Relaxed structures: BaLaTi2N5

In BaLaTi2N5, a fraction x of the Ti atoms was replaced by Zr. Every composition used one cell of 18 atoms with 4 of these sites, and the atoms and the lattice relaxed.

BaLaZrTiN5 (I4/mmm), relaxed in PBEsol (VASP):
{"group": "I4/mmm", "cell": {"a": 5.713, "c": 16.397}, "sites": [["Ba", "4d", 0, 0.5, 0.25], ["La", "4c", 0, 0.5, 0], ["N", "4e", 0, 0, 0.2445], ["N", "16m", 0.2424, 0.2424, 0.0986], ["Ti", "4e", 0, 0, 0.1285], ["Zr", "4e", 0, 0, 0.3689]]}

Ba2La2Zr3TiN10 (I4mm), relaxed in PBEsol (VASP):
{"group": "I4mm", "cell": {"a": 5.772, "c": 16.638}, "sites": [["Ba", "4b", 0, 0.5, 0.4921], ["La", "4b", 0, 0.5, 0.2502], ["N", "2a", 0, 0, 0.4985], ["N", "2a", 0, 0, 0.9935], ["N", "8c", 0.241, 0.241, 0.8499], ["N", "8c", 0.2488, 0.2488, 0.1568], ["Ti", "2a", 0, 0, 0.8789], ["Zr", "2a", 0, 0, 0.1185], ["Zr", "2a", 0, 0, 0.3772], ["Zr", "2a", 0, 0, 0.6217]]}

BaLaZr2N5 (P4/mmm), relaxed in r2SCAN (VASP):
{"group": "P4/mmm", "cell": {"a": 4.161, "c": 8.495}, "sites": [["Ba", "1a", 0, 0, 0], ["La", "1b", 0, 0, 0.5], ["N", "1c", 0.5, 0.5, 0], ["N", "4i", 0, 0.5, 0.3086], ["Zr", "2h", 0.5, 0.5, 0.2422]]}

BaLaZr2N5 (P4/mmm), relaxed in PBEsol (VASP):
{"group": "P4/mmm", "cell": {"a": 4.128, "c": 8.409}, "sites": [["Ba", "1a", 0, 0, 0], ["La", "1b", 0, 0, 0.5], ["N", "1c", 0.5, 0.5, 0], ["N", "4i", 0, 0.5, 0.3106], ["Zr", "2h", 0.5, 0.5, 0.2439]]}
